Relaxed structures: CaSb2F12

Sheets with different numbers of (001) layers were taken from layered CaSb2F12, stacked as in the bulk. Indices refer to the conventional cell of the ordered crystal (P-1). Each sheet stands free in vacuum, and its atoms and in-plane lattice relaxed.

CaSb2F12 (P-1), relaxed in rVV10 (our DFT code):
{"group": "P-1", "cell": {"a": 5.167, "b": 5.74, "c": 8.786, "alpha": 105.65, "beta": 90.28, "gamma": 116.16}, "sites": [["Ca", "1a", 0, 0, 0], ["F", "2i", 0.1762, 0.7425, 0.288], ["F", "2i", 0.1971, 0.7256, 0.6294], ["F", "2i", 0.2147, 0.7214, 0.9319], ["F", "2i", 0.2859, 0.2713, 0.8583], ["F", "2i", 0.2893, 0.2566, 0.541], ["F", "2i", 0.3454, 0.2871, 0.2151], ["Sb", "2i", 0.2316, 0.4789, 0.7253]]}

CaSb2F12 (P-1), relaxed in r2SCAN+D3(BJ) (our DFT code):
{"group": "P-1", "cell": {"a": 5.141, "b": 5.714, "c": 8.665, "alpha": 105.77, "beta": 90.29, "gamma": 116.05}, "sites": [["Ca", "1a", 0, 0, 0], ["F", "2i", 0.1708, 0.7377, 0.288], ["F", "2i", 0.1964, 0.7226, 0.6312], ["F", "2i", 0.2112, 0.7186, 0.9311], ["F", "2i", 0.2822, 0.2748, 0.8585], ["F", "2i", 0.2887, 0.2616, 0.5432], ["F", "2i", 0.3535, 0.2896, 0.2129], ["Sb", "2i", 0.231, 0.4801, 0.7268]]}

CaSb2F12 (P-1), relaxed in r2SCAN+rVV10 (our DFT code):
{"group": "P-1", "cell": {"a": 5.074, "b": 5.646, "c": 8.609, "alpha": 105.25, "beta": 90.62, "gamma": 115.44}, "sites": [["Ca", "1a", 0, 0, 0], ["F", "2i", 0.1689, 0.7408, 0.2862], ["F", "2i", 0.1939, 0.7225, 0.6289], ["F", "2i", 0.2157, 0.7171, 0.9308], ["F", "2i", 0.2927, 0.2584, 0.5412], ["F", "2i", 0.2928, 0.2725, 0.8586], ["F", "2i", 0.3469, 0.2906, 0.2162], ["Sb", "2i", 0.2349, 0.4784, 0.7254]]}

CaSb2F12 (P-1), relaxed in LDA (SIESTA):
{"group": "P-1", "cell": {"a": 4.931, "b": 5.405, "c": 8.464, "alpha": 103.44, "beta": 92.04, "gamma": 113.78}, "sites": [["Ca", "1a", 0, 0, 0], ["F", "2i", 0.1659, 0.7565, 0.2804], ["F", "2i", 0.189, 0.7291, 0.6198], ["F", "2i", 0.2281, 0.7169, 0.9308], ["F", "2i", 0.3025, 0.2429, 0.5342], ["F", "2i", 0.3218, 0.2592, 0.8609], ["F", "2i", 0.326, 0.2915, 0.2228], ["Sb", "2i", 0.2446, 0.4726, 0.7209]]}

A sheet of CaSb2F12 (P-1), 1 layer, relaxed in HSE06+D3 (VASP):
15
Lattice="5.3017 -0.0289 0 -2.6454 5.1251 0 0 0 20.6916" pbc="T T F"
F 1.77 2.522 6.539
F 3.427 0.386 7.14
F -1.079 2.978 7.78
Sb 2.709 1.874 7.998
F 1.176 0.859 8.595
F 2.007 3.275 9.142
F 3.516 1.19 9.641
Ca 0 0 10.346
F -0.86 3.906 11.051
F 0.649 1.821 11.549
F 1.48 4.237 12.097
Sb -0.052 3.222 12.694
F 3.736 2.118 12.912
F -0.77 4.71 13.552
F 0.886 2.575 14.153

A sheet of CaSb2F12 (P-1), 1 layer, relaxed in rVV10 (our DFT code):
15
Lattice="5.1463 0.0139 0 -2.527 5.144 0 0 0 20.6916" pbc="T T F"
F 1.737 2.64 6.502
F 3.433 0.497 7.188
F -1.012 3.107 7.926
Sb 2.61 1.98 8.036
F 1.037 0.898 8.524
F 1.8 3.379 9.177
F 3.339 1.267 9.752
Ca 0 0 10.346
F -0.719 3.891 10.939
F 0.819 1.779 11.514
F 1.582 4.26 12.168
Sb 0.009 3.178 12.656
F 3.631 2.051 12.766
F -0.814 4.661 13.503
F 0.883 2.518 14.189

A sheet of CaSb2F12 (P-1), 1 layer, relaxed in r2SCAN+D3(BJ) (our DFT code):
15
Lattice="5.1143 0.0339 0 -2.4913 5.1075 0 0 0 20.6916" pbc="T T F"
F 1.734 2.628 6.574
F 3.404 0.532 7.247
F -1.024 3.072 7.958
Sb 2.596 1.987 8.078
F 1.06 0.926 8.567
F 1.813 3.362 9.194
F 3.327 1.292 9.751
Ca 0 0 10.346
F -0.704 3.849 10.941
F 0.81 1.779 11.498
F 1.563 4.215 12.125
Sb 0.027 3.155 12.614
F 3.647 2.069 12.733
F -0.781 4.61 13.445
F 0.889 2.514 14.117

A sheet of CaSb2F12 (P-1), 1 layer, relaxed in r2SCAN+rVV10 (our DFT code):
15
Lattice="5.0629 0.0774 0 -2.4238 5.065 0 0 0 20.6916" pbc="T T F"
F 1.703 2.663 6.582
F 3.392 0.586 7.269
F -1.027 3.094 7.995
Sb 2.556 2.029 8.093
F 1.029 0.951 8.564
F 1.753 3.393 9.206
F 3.28 1.34 9.77
Ca 0 0 10.346
F -0.641 3.802 10.922
F 0.886 1.75 11.485
F 1.61 4.192 12.128
Sb 0.083 3.113 12.599
F 3.666 2.049 12.697
F -0.753 4.557 13.423
F 0.936 2.48 14.11

A sheet of CaSb2F12 (P-1), 1 layer, relaxed in LDA (SIESTA):
15
Lattice="4.9058 0.1531 0 -2.2732 4.8788 0 0 0 20.6916" pbc="T T F"
F 1.574 2.756 6.557
F 3.297 0.65 7.228
Sb 2.418 2.079 8.084
F -1.016 3.133 8.085
F 0.877 0.965 8.518
F 1.564 3.414 9.235
F 3.127 1.364 9.784
Ca 0 0 10.346
F -0.495 3.668 10.907
F 1.068 1.618 11.456
F 1.756 4.067 12.173
F 3.649 1.899 12.607
Sb 0.214 2.953 12.608
F -0.664 4.382 13.463
F 1.059 2.276 14.135

A sheet of CaSb2F12 (P-1), 2 layers, relaxed in HSE06+D3 (VASP):
30
Lattice="5.2956 -0.0428 0 -2.6569 5.1371 0 0 0 29.0604" pbc="T T F"
F 1.751 2.489 6.402
F 3.407 0.352 7.003
F -1.09 2.958 7.641
Sb 2.691 1.842 7.861
F 1.158 0.831 8.462
F 1.99 3.244 9.005
F 3.5 1.157 9.502
Ca 2.619 5.068 10.213
F -0.863 3.904 10.878
F 0.623 1.799 11.417
F 1.452 4.209 11.975
Sb -0.1 3.207 12.536
F 3.664 2.106 12.703
F -0.832 4.705 13.37
F 0.795 2.555 14.024
F 4.502 0.063 15.037
F 3.472 3.051 15.69
F 1.633 0.512 16.358
Sb 2.741 4.549 16.524
F 1.188 3.547 17.086
F 4.675 0.819 17.644
F -1.792 3.895 18.182
Ca 0.021 2.688 18.847
F 1.797 1.461 19.558
F 0.65 4.511 20.055
F 4.14 1.788 20.598
Sb 2.606 0.776 21.2
F -1.565 4.841 21.419
F 1.891 2.266 22.057
F 3.546 0.129 22.658

A sheet of CaSb2F12 (P-1), 2 layers, relaxed in rVV10 (our DFT code):
30
Lattice="5.1536 -0.0001 0 -2.5445 5.1426 0 0 0 29.0604" pbc="T T F"
F 1.747 2.613 6.468
F 3.436 0.468 7.169
F -1.012 3.092 7.896
Sb 2.614 1.958 8.007
F 1.035 0.881 8.492
F 1.8 3.358 9.144
F 3.334 1.25 9.73
Ca 2.603 5.142 10.317
F -0.736 3.895 10.904
F 0.774 1.772 11.516
F 1.565 4.245 12.131
Sb -0.024 3.196 12.634
F 3.584 2.091 12.748
F -0.82 4.721 13.441
F 0.85 2.542 14.176
F 4.327 0.133 14.885
F 3.452 3.097 15.619
F 1.593 0.585 16.312
Sb 2.656 4.622 16.426
F 1.068 3.573 16.93
F 4.403 0.903 17.544
F -1.786 3.922 18.156
Ca 0.029 2.676 18.744
F 1.842 1.426 19.331
F 0.832 4.46 19.916
F 4.141 1.794 20.568
Sb 2.563 0.718 21.054
F -1.51 4.726 21.164
F 1.741 2.207 21.891
F 3.43 0.062 22.593

A sheet of CaSb2F12 (P-1), 2 layers, relaxed in r2SCAN+D3(BJ) (our DFT code):
30
Lattice="5.1159 0.0116 0 -2.5141 5.1171 0 0 0 29.0604" pbc="T T F"
F 1.746 2.626 6.589
F 3.401 0.517 7.262
F -1.02 3.074 7.989
Sb 2.595 1.973 8.096
F 1.051 0.919 8.572
F 1.808 3.346 9.213
F 3.312 1.267 9.77
Ca -0.004 0.008 10.361
F -0.735 3.859 10.949
F 0.757 1.784 11.544
F 1.529 4.215 12.132
Sb -0.018 3.182 12.636
F 3.586 2.105 12.761
F -0.806 4.674 13.428
F 0.842 2.552 14.151
F 4.303 0.124 14.91
F 3.437 3.12 15.632
F 1.559 0.572 16.299
Sb 2.649 4.612 16.424
F 1.101 3.579 16.929
F 4.388 0.893 17.516
F -1.751 3.923 18.111
Ca 0.033 2.658 18.699
F 1.833 1.41 19.29
F 0.823 4.448 19.848
F 4.094 1.758 20.488
Sb 2.549 0.703 20.965
F -1.465 4.709 21.071
F 1.744 2.159 21.798
F 3.399 0.051 22.471

A sheet of CaSb2F12 (P-1), 2 layers, relaxed in r2SCAN+rVV10 (our DFT code):
30
Lattice="5.0715 0.0372 0 -2.4673 5.0895 0 0 0 29.0604" pbc="T T F"
F 1.724 2.66 6.656
F 3.389 0.564 7.352
F -1.016 3.104 8.08
Sb 2.562 2.016 8.171
F 1.021 0.951 8.629
F 1.758 3.382 9.28
F 3.266 1.319 9.853
Ca -0.008 0.026 10.418
F -0.687 3.857 10.989
F 0.799 1.784 11.592
F 1.563 4.213 12.192
Sb 0.014 3.177 12.68
F 3.574 2.121 12.785
F -0.784 4.669 13.463
F 0.863 2.542 14.198
F 4.25 0.152 14.862
F 3.43 3.115 15.597
F 1.539 0.574 16.276
Sb 2.632 4.607 16.381
F 1.083 3.571 16.868
F 4.314 0.911 17.468
F -1.739 3.89 18.072
Ca 0.05 2.632 18.642
F 1.847 1.376 19.207
F 0.888 4.403 19.78
F 4.092 1.744 20.432
Sb 2.551 0.679 20.89
F -1.409 4.643 20.98
F 1.724 2.131 21.708
F 3.39 0.034 22.405
